Relaxed structures from a DFT study of an adlayer of dmap on Al-terminated θ-CuAl2(001)

They can include metastable forms and reference structures, such as a clean host or a free molecule. Learned potentials proposed many of the starting structures, and made any amorphous part.

A slab (Al80C50Cu30H120N10O10), relaxed in rev-vdW-DF2 with the first 60 atoms held:
300
Lattice="13.5152 0 0 0 13.5152 0 0 0 27.5" pbc="T T F"
Al 2.275 0.068 6
Al 5.474 0.428 6
Al 13.447 2.275 6
Al 3.131 2.635 6
Al 7.681 2.771 6
Al 10.88 3.131 6
Al 5.338 4.978 6
Al 8.537 5.338 6
Al 13.087 5.474 6
Al 2.771 5.834 6
Al 10.744 7.681 6
Al 0.428 8.041 6
Al 4.978 8.177 6
Al 8.177 8.537 6
Al 2.635 10.384 6
Al 5.834 10.744 6
Al 10.384 10.88 6
Al 0.068 11.24 6
Al 8.041 13.087 6
Al 11.24 13.447 6
Cu 0 0 7.218
Cu 9.461 1.352 7.218
Cu 5.406 2.703 7.218
Cu 1.352 4.055 7.218
Cu 10.812 5.406 7.218
Cu 6.758 6.758 7.218
Cu 2.703 8.109 7.218
Cu 12.164 9.461 7.218
Cu 8.109 10.812 7.218
Cu 4.055 12.164 7.218
Al 3.987 0.924 8.435
Al 7.186 1.284 8.435
Al 11.736 1.419 8.435
Al 1.419 1.779 8.435
Al 9.393 3.627 8.435
Al 12.591 3.987 8.435
Al 3.627 4.122 8.435
Al 6.826 4.482 8.435
Al 1.284 6.33 8.435
Al 4.482 6.69 8.435
Al 9.033 6.826 8.435
Al 12.232 7.186 8.435
Al 6.69 9.033 8.435
Al 9.889 9.393 8.435
Al 0.924 9.529 8.435
Al 4.122 9.889 8.435
Al 12.096 11.736 8.435
Al 1.779 12.096 8.435
Al 6.33 12.232 8.435
Al 9.529 12.591 8.435
Cu 0 0 9.653
Cu 9.461 1.352 9.653
Cu 5.406 2.703 9.653
Cu 1.352 4.055 9.653
Cu 10.812 5.406 9.653
Cu 6.758 6.758 9.653
Cu 2.703 8.109 9.653
Cu 12.164 9.461 9.653
Cu 8.109 10.812 9.653
Cu 4.055 12.164 9.653
Al 2.263 0.073 10.729
Al 3.104 2.583 10.719
Al 7.691 2.858 10.666
Al 2.874 5.77 10.729
Al 4.981 8.206 10.734
Al 5.823 10.694 10.694
Al 10.395 10.963 10.672
Al 5.613 0.336 10.785
Al 13.467 2.279 10.833
Al 13.044 5.454 10.812
Al 8.252 8.495 10.786
Al 11.285 13.506 10.803
Al 10.851 3.146 10.895
Al 5.483 4.894 10.914
Al 8.506 5.406 10.868
Al 10.861 7.638 10.938
Al 0.443 8.037 10.853
Al 0.153 11.241 10.854
Al 2.698 10.335 10.983
Al 8.28 13.046 11.012
Cu 8.161 10.719 12.042
Cu 5.402 2.546 12.071
Cu 1.289 4.05 12.134
Cu 6.788 6.827 12.096
Cu 12.245 9.513 12.075
Cu 0.035 0.039 12.166
Cu 10.633 5.419 12.157
Cu 4.139 12.024 12.224
Cu 2.764 8.134 12.26
Cu 9.716 1.322 12.357
Al 4.508 6.478 12.839
Al 3.763 0.854 12.902
Al 7.336 1.324 12.913
Al 6.462 9.122 12.935
Al 9.995 9.382 12.867
Al 11.737 11.786 12.907
Al 8.919 3.625 13.017
Al 1.294 6.338 12.982
Al 1.806 12.093 13.019
Al 6.449 12.098 12.986
Al 12.092 1.805 13.157
Al 3.457 3.651 13.15
Al 12.648 4.892 13.399
Al 0.758 9.217 13.416
Al 8.854 6.712 13.468
Al 4.082 9.805 13.768
O 4.267 5.05 14.041
O 6.935 13.512 14.147
O 12.28 3.315 14.326
O 9.505 8.34 14.289
O 1.154 10.881 14.273
Al 1.882 1.637 14.649
Al 10.579 13.381 14.605
H 8.652 10.932 14.751
H 5.056 0.379 14.931
Al 13.108 7.351 14.95
H 13.481 13.273 14.99
H 10.456 2.9 15.221
H 10.714 5.408 15.158
H 5.571 6.933 15.249
H 12.821 10.883 15.219
C 6.098 0.25 15.297
Al 8.173 4.922 15.264
H 7.735 8.671 15.334
H 6.202 2.403 15.377
C 4.006 5.433 15.412
H 3.141 6.106 15.382
H 5.895 11.646 15.401
C 11.416 3.377 15.506
C 8.818 8.881 15.465
O 3.883 9.905 15.531
C 0.343 11.195 15.459
H 3.214 3.455 15.563
C 9.048 10.365 15.608
H 2.501 7.822 15.727
H 10.125 10.578 15.707
H 1.178 4.253 15.823
C 0.388 12.654 15.797
C 11.196 4.8 15.943
C 5.244 6.113 15.909
C 6.501 1.537 15.993
H 6.039 5.357 15.95
H 3.646 11.857 15.987
H 1.426 12.953 15.99
H 7.589 1.6 16.148
C 6.149 12.476 16.11
H 12.157 5.266 16.185
H 0.841 9.298 16.183
H 12.22 1.545 16.264
C 3.647 4.214 16.252
H 3.603 0.083 16.391
O 2.017 1.688 16.405
H 1.357 5.93 16.401
H 9.371 7.053 16.396
H 4.998 8.427 16.41
H 7.171 12.288 16.449
O 10.5 13.251 16.359
H 8.541 10.716 16.516
C 12.103 2.593 16.608
C 4.079 8.992 16.611
C 0.929 10.331 16.562
H 1.996 10.565 16.631
H 13.111 3.003 16.724
H 4.548 3.74 16.663
C 1.404 4.866 16.712
O 12.795 7.365 16.681
C 2.902 8.046 16.728
C 9.38 8.127 16.662
H 13.315 12.849 16.703
H 10.575 4.846 16.845
H 10.433 8.418 16.772
C 3.854 12.596 16.774
H 5.116 6.492 16.926
H 5.995 1.617 16.968
O 7.956 4.852 16.99
H 9.759 1.644 17.051
H 3.195 7.116 17.216
H 7.133 7.121 17.173
H 11.95 11.157 17.239
N 5.226 12.445 17.189
H 8.257 0.174 17.267
N 2.661 4.448 17.266
H 2.099 8.48 17.321
H 12.113 9.383 17.267
H 9.473 3.366 17.372
H 6.703 8.851 17.396
H 0.61 4.711 17.451
H 10.217 11.667 17.634
H 3.198 12.379 17.623
C 9.972 2.462 17.745
C 10.171 12.764 17.671
H 1.854 0.183 17.795
C 2.001 1.273 17.782
C 7.272 7.996 17.816
C 12.386 10.307 17.791
H 5.197 10.359 17.813
N 11.401 2.612 17.874
H 12.775 5.719 17.927
N 8.68 8.272 17.921
N 0.313 10.38 17.867
C 12.69 6.812 18.009
C 4.321 9.72 17.955
H 4.153 1.006 18.084
H 5.514 4.098 18.057
H 10.524 6.686 18.118
C 8.748 13.151 18.077
H 13.408 1.554 18.21
H 3.47 10.396 18.163
H 3.551 2.645 18.286
C 7.616 4.434 18.315
H 8.16 12.257 18.294
H 12.196 13.194 18.29
H 7.767 3.341 18.373
C 3.331 1.599 18.507
H 0.954 2.985 18.451
H 1.248 6.814 18.528
H 8.307 10.285 18.535
C 5.641 12.693 18.54
C 0.868 1.899 18.556
C 3.015 4.963 18.574
H 5.905 5.749 18.63
H 3.45 5.979 18.599
H 0.571 12.386 18.617
H 6.074 0.182 18.739
H 9.542 2.221 18.729
C 6.177 4.689 18.689
C 11.366 7.079 18.688
H 0.462 8.392 18.679
H 9.994 9.723 18.691
C 11.191 13.225 18.736
H 11.32 4.534 18.832
H 6.838 7.773 18.801
C 8.949 9.406 18.768
H 11.965 10.323 18.805
C 0.818 11.326 18.83
C 11.77 3.531 18.923
C 0.339 7.316 18.884
H 11.208 8.145 18.871
H 1.91 11.238 18.902
H 6.386 11.949 18.868
H 8.71 0.276 18.968
H 11.01 0.768 18.985
H 12.851 3.655 18.977
H 3.728 4.301 19.075
H 9.579 4.822 19.132
H 8.499 6.219 19.112
N 4.566 8.849 19.124
H 2.111 4.974 19.195
H 2.642 7.966 19.205
H 4.773 12.571 19.195
C 8.538 5.139 19.318
H 0.954 1.678 19.626
H 6.376 9.83 19.607
H 6.036 4.382 19.733
H 11.356 6.578 19.665
C 3.356 8.473 19.848
H 8.748 9.141 19.824
H 0.396 11.092 19.821
H 11.437 3.117 19.896
N 3.24 1.489 19.974
N 11.26 12.419 19.973
H 1.979 13.315 19.973
C 5.447 9.502 20.086
H 9.28 11.667 20.065
H 0.565 5.075 20.303
N 0.266 7.156 20.332
H 2.844 9.36 20.293
H 4.615 3.031 20.356
H 13.152 13.255 20.391
C 2.814 0.221 20.542
H 5.326 1.4 20.512
H 7.757 2.862 20.54
H 4.97 10.393 20.558
H 3.611 12.963 20.598
C 4.401 2.003 20.672
N 8.164 4.927 20.719
H 3.616 7.79 20.671
H 13.383 9.185 20.655
C 10.001 12.218 20.677
C 0.057 5.844 20.9
H 5.699 8.794 20.892
C 12.193 13.068 20.887
H 12.502 5.544 20.985
H 9.525 13.174 21.003
H 9.413 3.223 21.122
C 13.153 8.209 21.102
H 11.806 0.535 21.25
C 8.348 3.553 21.16
H 12.045 8.122 21.183
H 8.7 6.882 21.266
H 2.465 0.391 21.575
H 9.979 5.673 21.6
C 8.877 5.846 21.592
H 10.201 11.622 21.581
H 4.197 2.016 21.755
H 12.367 12.424 21.764
H 0.478 5.809 21.92
H 0.039 8.199 22.131
H 8.001 3.452 22.2
H 8.512 5.736 22.624

A slab (Al80C50Cu30H120N10O10), relaxed in rev-vdW-DF2 with the first 60 atoms held:
300
Lattice="13.5152 0 0 0 13.5152 0 0 0 27.5" pbc="T T F"
Al 2.275 0.068 6
Al 5.474 0.428 6
Al 13.447 2.275 6
Al 3.131 2.635 6
Al 7.681 2.771 6
Al 10.88 3.131 6
Al 5.338 4.978 6
Al 8.537 5.338 6
Al 13.087 5.474 6
Al 2.771 5.834 6
Al 10.744 7.681 6
Al 0.428 8.041 6
Al 4.978 8.177 6
Al 8.177 8.537 6
Al 2.635 10.384 6
Al 5.834 10.744 6
Al 10.384 10.88 6
Al 0.068 11.24 6
Al 8.041 13.087 6
Al 11.24 13.447 6
Cu 0 0 7.218
Cu 9.461 1.352 7.218
Cu 5.406 2.703 7.218
Cu 1.352 4.055 7.218
Cu 10.812 5.406 7.218
Cu 6.758 6.758 7.218
Cu 2.703 8.109 7.218
Cu 12.164 9.461 7.218
Cu 8.109 10.812 7.218
Cu 4.055 12.164 7.218
Al 3.987 0.924 8.435
Al 7.186 1.284 8.435
Al 11.736 1.419 8.435
Al 1.419 1.779 8.435
Al 9.393 3.627 8.435
Al 12.591 3.987 8.435
Al 3.627 4.122 8.435
Al 6.826 4.482 8.435
Al 1.284 6.33 8.435
Al 4.482 6.69 8.435
Al 9.033 6.826 8.435
Al 12.232 7.186 8.435
Al 6.69 9.033 8.435
Al 9.889 9.393 8.435
Al 0.924 9.529 8.435
Al 4.122 9.889 8.435
Al 12.096 11.736 8.435
Al 1.779 12.096 8.435
Al 6.33 12.232 8.435
Al 9.529 12.591 8.435
Cu 0 0 9.653
Cu 9.461 1.352 9.653
Cu 5.406 2.703 9.653
Cu 1.352 4.055 9.653
Cu 10.812 5.406 9.653
Cu 6.758 6.758 9.653
Cu 2.703 8.109 9.653
Cu 12.164 9.461 9.653
Cu 8.109 10.812 9.653
Cu 4.055 12.164 9.653
Al 2.281 0.092 10.681
Al 3.107 2.605 10.669
Al 7.687 2.795 10.681
Al 8.513 5.308 10.669
Al 13.093 5.498 10.681
Al 0.404 8.011 10.669
Al 4.984 8.202 10.681
Al 5.81 10.714 10.669
Al 10.39 10.905 10.681
Al 11.216 13.417 10.669
Al 5.545 0.403 10.858
Al 0.028 2.255 10.916
Al 10.951 3.105 10.858
Al 5.434 4.958 10.916
Al 2.841 5.808 10.858
Al 10.84 7.661 10.916
Al 8.247 8.511 10.858
Al 2.731 10.364 10.916
Al 0.138 11.215 10.858
Al 8.137 13.067 10.916
Cu 5.495 2.689 12.149
Cu 10.901 5.392 12.149
Cu 2.792 8.095 12.149
Cu 8.197 10.798 12.149
Cu 0.088 13.501 12.149
Cu 9.547 1.291 12.177
Cu 1.438 3.994 12.177
Cu 6.844 6.697 12.177
Cu 12.251 9.4 12.177
Cu 4.141 12.104 12.177
Al 3.62 1.075 12.838
Al 9.027 3.777 12.838
Al 0.918 6.48 12.838
Al 6.324 9.184 12.838
Al 11.729 11.887 12.838
Al 11.834 1.342 12.946
Al 3.725 4.045 12.946
Al 9.131 6.748 12.946
Al 1.022 9.451 12.946
Al 6.428 12.155 12.946
Al 7.306 1.371 12.992
Al 12.712 4.073 12.992
Al 4.603 6.776 12.992
Al 10.009 9.479 12.991
Al 1.899 12.183 12.991
Al 1.392 1.792 14.065
Al 6.798 4.495 14.064
Al 12.204 7.198 14.065
Al 4.094 9.901 14.065
Al 9.501 12.604 14.065
O 6.746 0.038 14.192
O 12.152 2.74 14.192
O 4.043 5.443 14.191
O 9.449 8.146 14.191
O 1.34 10.85 14.191
H 4.714 0.143 14.462
H 10.12 2.846 14.463
H 2.011 5.548 14.462
H 7.417 8.251 14.462
H 12.823 10.954 14.462
C 5.626 0.214 15.096
C 11.033 2.916 15.097
C 2.924 5.619 15.096
C 8.33 8.322 15.096
C 0.22 11.026 15.096
H 6.026 2.336 15.177
H 11.433 5.038 15.177
H 3.326 7.741 15.177
H 8.732 10.444 15.177
H 0.621 13.148 15.177
H 10.784 0.818 15.406
H 2.675 3.521 15.406
H 8.082 6.224 15.406
H 13.487 8.928 15.406
H 5.378 11.631 15.406
H 8.454 1.269 15.687
H 0.345 3.972 15.686
H 5.752 6.676 15.685
H 11.157 9.378 15.685
H 3.048 12.081 15.686
H 3.143 0.344 15.84
C 5.607 1.54 15.804
O 1.251 1.896 15.833
H 8.549 3.047 15.84
C 11.013 4.242 15.804
O 6.658 4.599 15.832
H 0.44 5.75 15.841
C 2.904 6.945 15.804
O 12.064 7.302 15.833
H 5.846 8.454 15.84
C 8.31 9.648 15.803
O 3.954 10.005 15.833
H 11.252 11.156 15.84
C 0.201 12.351 15.803
O 9.36 12.708 15.833
C 10.988 1.719 16.02
H 4.572 1.835 16.034
C 2.879 4.422 16.02
H 9.978 4.538 16.033
C 8.286 7.125 16.019
H 1.869 7.241 16.032
C 0.176 9.828 16.019
H 7.275 9.945 16.031
C 5.582 12.531 16.019
H 12.68 12.647 16.032
C 8.658 2.092 16.388
C 0.549 4.795 16.387
C 5.955 7.498 16.386
C 11.361 10.201 16.386
C 3.252 12.904 16.387
H 11.958 1.543 16.491
H 3.849 4.246 16.491
H 9.255 6.95 16.491
H 1.146 9.653 16.491
H 6.552 12.356 16.491
H 6.165 1.493 16.738
H 11.571 4.197 16.738
H 3.461 6.899 16.739
H 8.866 9.602 16.738
H 0.757 12.305 16.738
N 9.943 1.857 16.993
N 1.835 4.56 16.993
N 7.241 7.263 16.992
N 12.646 9.966 16.992
N 4.537 12.669 16.993
C 1.103 1.596 17.227
H 7.897 2.08 17.166
C 6.51 4.3 17.226
H 13.303 4.783 17.166
C 11.916 7.002 17.227
H 5.194 7.486 17.164
C 3.806 9.705 17.227
H 10.599 10.189 17.164
C 9.212 12.408 17.227
H 2.49 12.892 17.165
H 7.397 0.111 17.312
H 0.824 0.535 17.281
H 12.803 2.814 17.312
H 6.231 3.239 17.281
H 4.695 5.517 17.311
H 11.637 5.941 17.281
H 10.101 8.221 17.311
H 3.527 8.644 17.281
H 1.991 10.923 17.312
H 8.932 11.347 17.281
H 3.217 1.211 17.651
H 8.624 3.915 17.65
H 0.515 6.617 17.651
H 5.92 9.32 17.651
H 11.325 12.023 17.651
H 10.773 0.137 17.979
C 0.015 2.372 17.983
H 2.665 2.84 17.979
C 5.422 5.075 17.982
H 8.072 5.544 17.977
C 10.828 7.778 17.982
H 13.478 8.247 17.978
C 2.718 10.481 17.983
H 5.368 10.949 17.978
C 8.124 13.184 17.983
C 2.389 1.787 18.064
C 7.797 4.491 18.063
C 13.203 7.194 18.064
C 5.093 9.897 18.064
C 10.498 12.599 18.064
H 5.091 0.809 18.301
C 10.244 2.433 18.284
H 10.499 3.511 18.301
C 2.135 5.136 18.284
H 2.389 6.215 18.301
C 7.54 7.84 18.283
H 7.794 8.918 18.301
C 12.946 10.542 18.283
H 13.2 11.621 18.301
C 4.837 13.245 18.284
H 8.553 0.457 18.607
H 0.445 3.161 18.606
H 5.851 5.864 18.605
H 11.257 8.566 18.606
H 3.148 11.269 18.607
H 13.007 1.687 18.663
H 11.087 1.902 18.743
H 4.899 4.391 18.663
H 2.979 4.606 18.742
H 10.304 7.094 18.663
H 8.384 7.31 18.741
H 2.195 9.796 18.663
H 0.275 10.013 18.741
H 7.601 12.499 18.664
H 5.681 12.715 18.742
H 9.38 2.295 18.944
H 1.271 4.997 18.945
H 6.677 7.701 18.944
H 12.082 10.403 18.943
H 3.973 13.107 18.944
H 6.242 2.604 19.208
H 11.647 5.307 19.209
H 3.538 8.009 19.209
H 8.943 10.711 19.209
H 0.834 13.415 19.209
N 2.134 1.54 19.49
N 7.541 4.245 19.489
N 12.947 6.948 19.489
N 4.838 9.649 19.489
N 10.243 12.352 19.49
C 1.604 0.256 19.907
C 7.011 2.961 19.907
C 12.417 5.664 19.907
C 4.307 8.366 19.907
C 9.713 11.068 19.907
H 7.767 2.151 20.012
H 13.173 4.854 20.012
H 5.064 7.556 20.011
H 10.469 10.258 20.01
H 2.36 12.962 20.011
H 11.574 0.336 20.107
H 3.464 3.04 20.108
H 8.871 5.745 20.107
H 0.763 8.448 20.107
H 6.168 11.15 20.107
H 4.067 1.392 20.441
C 3.152 2.026 20.396
H 9.474 4.096 20.44
C 8.559 4.731 20.395
H 1.365 6.799 20.44
C 0.451 7.434 20.395
H 6.771 9.501 20.44
C 5.856 10.135 20.395
H 12.176 12.202 20.44
C 11.262 12.837 20.395
H 1.124 0.37 20.895
H 6.53 3.076 20.894
H 11.937 5.779 20.895
H 3.828 8.48 20.895
H 9.233 11.182 20.895
H 2.741 2.074 21.418
H 8.148 4.78 21.417
H 0.039 7.483 21.418
H 5.445 10.185 21.418
H 10.851 12.886 21.418

A slab (Al80C50Cu30H120N10O10), relaxed in rev-vdW-DF2 with the first 60 atoms held:
300
Lattice="13.5152 0 0 0 13.5152 0 0 0 27.5" pbc="T T F"
Al 2.275 0.068 6
Al 5.474 0.428 6
Al 13.447 2.275 6
Al 3.131 2.635 6
Al 7.681 2.771 6
Al 10.88 3.131 6
Al 5.338 4.978 6
Al 8.537 5.338 6
Al 13.087 5.474 6
Al 2.771 5.834 6
Al 10.744 7.681 6
Al 0.428 8.041 6
Al 4.978 8.177 6
Al 8.177 8.537 6
Al 2.635 10.384 6
Al 5.834 10.744 6
Al 10.384 10.88 6
Al 0.068 11.24 6
Al 8.041 13.087 6
Al 11.24 13.447 6
Cu 0 0 7.218
Cu 9.461 1.352 7.218
Cu 5.406 2.703 7.218
Cu 1.352 4.055 7.218
Cu 10.812 5.406 7.218
Cu 6.758 6.758 7.218
Cu 2.703 8.109 7.218
Cu 12.164 9.461 7.218
Cu 8.109 10.812 7.218
Cu 4.055 12.164 7.218
Al 3.987 0.924 8.435
Al 7.186 1.284 8.435
Al 11.736 1.419 8.435
Al 1.419 1.779 8.435
Al 9.393 3.627 8.435
Al 12.591 3.987 8.435
Al 3.627 4.122 8.435
Al 6.826 4.482 8.435
Al 1.284 6.33 8.435
Al 4.482 6.69 8.435
Al 9.033 6.826 8.435
Al 12.232 7.186 8.435
Al 6.69 9.033 8.435
Al 9.889 9.393 8.435
Al 0.924 9.529 8.435
Al 4.122 9.889 8.435
Al 12.096 11.736 8.435
Al 1.779 12.096 8.435
Al 6.33 12.232 8.435
Al 9.529 12.591 8.435
Cu 0 0 9.653
Cu 9.461 1.352 9.653
Cu 5.406 2.703 9.653
Cu 1.352 4.055 9.653
Cu 10.812 5.406 9.653
Cu 6.758 6.758 9.653
Cu 2.703 8.109 9.653
Cu 12.164 9.461 9.653
Cu 8.109 10.812 9.653
Cu 4.055 12.164 9.653
Al 2.265 0.073 10.727
Al 3.103 2.586 10.716
Al 7.69 2.857 10.665
Al 2.867 5.767 10.72
Al 4.979 8.204 10.738
Al 5.822 10.694 10.693
Al 10.399 10.974 10.668
Al 11.288 0.003 10.811
Al 5.613 0.338 10.783
Al 13.454 2.283 10.816
Al 13.038 5.454 10.814
Al 8.248 8.496 10.788
Al 10.837 3.153 10.902
Al 5.478 4.894 10.902
Al 8.499 5.406 10.864
Al 10.858 7.642 10.934
Al 0.441 8.037 10.851
Al 0.154 11.247 10.857
Al 2.695 10.335 10.984
Al 8.284 13.053 11.015
Cu 8.159 10.725 12.039
Cu 5.394 2.548 12.07
Cu 1.264 4.043 12.137
Cu 6.775 6.826 12.097
Cu 12.249 9.518 12.072
Cu 0.044 0.054 12.178
Cu 10.62 5.428 12.154
Cu 4.138 12.02 12.224
Cu 2.762 8.13 12.258
Cu 9.72 1.333 12.378
Al 4.49 6.449 12.825
Al 3.76 0.849 12.899
Al 7.334 1.335 12.915
Al 6.463 9.127 12.933
Al 9.999 9.393 12.855
Al 11.739 11.79 12.905
Al 8.893 3.645 13.023
Al 1.29 6.336 12.974
Al 1.807 12.096 13.028
Al 6.449 12.108 12.977
Al 12.108 1.835 13.16
Al 3.419 3.61 13.162
Al 12.63 4.923 13.407
Al 0.759 9.214 13.415
Al 8.85 6.733 13.457
Al 4.079 9.787 13.77
O 4.232 5.021 14.025
O 6.925 0.006 14.145
O 12.261 3.345 14.332
O 9.512 8.357 14.28
O 1.149 10.876 14.277
Al 1.815 1.619 14.59
Al 10.563 13.409 14.572
H 8.661 10.957 14.729
H 5.035 0.385 14.906
Al 13.101 7.358 14.945
H 13.43 13.251 14.989
H 10.423 2.93 15.199
H 10.682 5.437 15.154
H 5.528 6.933 15.207
H 12.814 10.854 15.218
C 6.074 0.256 15.284
Al 8.154 4.969 15.268
H 7.741 8.701 15.316
H 6.168 2.408 15.367
C 3.979 5.417 15.392
H 3.112 6.089 15.361
C 8.823 8.907 15.449
H 5.855 11.653 15.37
C 11.379 3.404 15.499
O 3.884 9.883 15.532
C 0.331 11.181 15.46
H 3.212 3.427 15.57
C 9.057 10.391 15.587
H 2.5 7.809 15.726
H 10.134 10.603 15.685
H 1.159 4.251 15.795
C 0.353 12.641 15.794
C 11.159 4.825 15.939
H 6.017 5.35 15.88
C 5.22 6.105 15.868
C 6.464 1.544 15.987
H 3.608 11.833 15.968
H 1.387 12.959 15.978
C 6.112 12.476 16.087
H 7.549 1.614 16.154
C 3.627 4.206 16.247
H 12.119 5.289 16.187
H 0.837 9.292 16.199
H 3.561 0.064 16.345
H 12.173 1.569 16.263
O 10.48 13.293 16.327
O 1.967 1.689 16.351
H 1.337 5.931 16.371
H 9.367 7.083 16.39
H 4.996 8.414 16.432
H 7.13 12.276 16.429
H 8.551 10.745 16.495
C 12.053 2.618 16.606
C 4.073 8.977 16.619
C 0.923 10.327 16.569
H 1.99 10.564 16.634
H 13.058 3.029 16.731
H 4.531 3.753 16.677
C 1.379 4.867 16.684
O 12.784 7.375 16.676
C 2.898 8.027 16.73
C 9.378 8.159 16.651
C 3.814 12.583 16.744
H 13.283 12.83 16.703
H 10.535 4.868 16.84
H 10.431 8.446 16.765
H 5.117 6.472 16.892
H 5.947 1.622 16.956
H 9.696 1.685 17.032
O 7.926 4.923 16.993
H 7.099 7.212 17.125
H 8.226 0.162 17.21
N 2.63 4.447 17.25
H 3.191 7.095 17.215
N 5.185 12.439 17.162
H 2.092 8.46 17.322
H 12.108 9.391 17.278
H 11.944 11.165 17.259
H 9.411 3.405 17.369
H 0.579 4.717 17.416
H 6.717 8.952 17.359
H 10.209 11.695 17.589
H 3.157 12.379 17.595
C 10.15 12.792 17.633
C 1.962 1.283 17.731
C 9.909 2.496 17.733
H 1.809 0.194 17.753
C 7.255 8.076 17.778
C 12.383 10.313 17.805
H 5.167 10.366 17.817
N 11.339 2.64 17.866
H 12.754 5.728 17.922
N 8.669 8.314 17.903
N 0.309 10.386 17.875
H 4.111 0.982 18.022
C 12.676 6.822 18.003
C 4.3 9.714 17.961
C 8.721 13.162 18.032
H 5.458 4.281 18.052
H 10.511 6.711 18.111
H 13.375 1.566 18.183
H 3.546 2.635 18.202
H 3.438 10.378 18.164
C 7.573 4.523 18.321
H 8.145 12.264 18.263
H 12.169 13.225 18.267
C 3.305 1.598 18.442
H 0.918 3.002 18.397
H 7.692 3.426 18.384
C 0.839 1.917 18.513
H 1.235 6.811 18.517
H 8.315 10.326 18.527
C 5.604 12.694 18.511
C 2.971 4.944 18.567
H 3.438 5.946 18.606
H 0.556 12.398 18.612
H 6.033 0.186 18.703
H 9.476 2.247 18.715
C 6.144 4.829 18.697
H 5.914 5.901 18.656
C 11.354 7.098 18.683
H 0.458 8.393 18.676
H 9.997 9.749 18.685
C 11.161 13.255 18.706
H 11.296 4.556 18.839
H 6.805 7.857 18.755
C 8.949 9.44 18.758
H 11.965 10.325 18.82
C 0.811 11.342 18.831
H 6.356 11.957 18.836
H 8.671 0.303 18.911
C 11.718 3.54 18.927
C 0.329 7.317 18.877
H 11.203 8.164 18.868
H 1.905 11.263 18.901
H 10.976 0.799 18.95
H 12.803 3.634 18.994
H 3.648 4.256 19.083
H 9.548 4.859 19.134
H 8.506 6.287 19.099
N 4.556 8.852 19.133
H 2.054 4.984 19.166
H 2.655 7.918 19.207
H 4.74 12.569 19.172
C 8.517 5.208 19.317
H 0.937 1.709 19.585
H 6.347 9.866 19.622
H 5.985 4.512 19.735
H 11.341 6.594 19.658
H 8.744 9.172 19.812
H 0.394 11.112 19.825
N 3.227 1.515 19.912
H 11.362 3.127 19.892
C 3.35 8.451 19.85
N 11.223 12.453 19.945
H 9.238 11.715 20.045
H 1.924 13.373 19.959
C 5.42 9.524 20.097
H 4.684 3 20.215
H 0.53 5.068 20.291
N 0.257 7.153 20.325
H 2.812 9.327 20.283
H 13.122 13.278 20.36
C 2.781 0.266 20.505
H 5.304 1.346 20.466
C 4.413 2.005 20.587
H 7.694 2.961 20.557
H 4.926 10.408 20.563
H 3.56 12.989 20.554
N 8.138 5.02 20.72
H 3.623 7.782 20.681
H 13.402 9.186 20.655
C 9.963 12.269 20.651
C 0.034 5.842 20.891
H 5.68 8.822 20.906
C 12.161 13.099 20.857
H 12.475 5.556 20.978
H 9.494 13.232 20.964
H 9.353 3.298 21.142
C 13.157 8.211 21.098
H 11.781 0.571 21.214
C 8.295 3.647 21.174
H 8.71 6.97 21.247
H 12.048 8.139 21.176
H 2.459 0.457 21.543
H 9.964 5.74 21.599
C 8.866 5.934 21.585
H 10.158 11.683 21.562
H 4.21 2.088 21.667
H 12.33 12.458 21.736
H 0.457 5.8 21.909
H 0.04 8.192 22.128
H 7.942 3.56 22.213
H 8.495 5.843 22.617
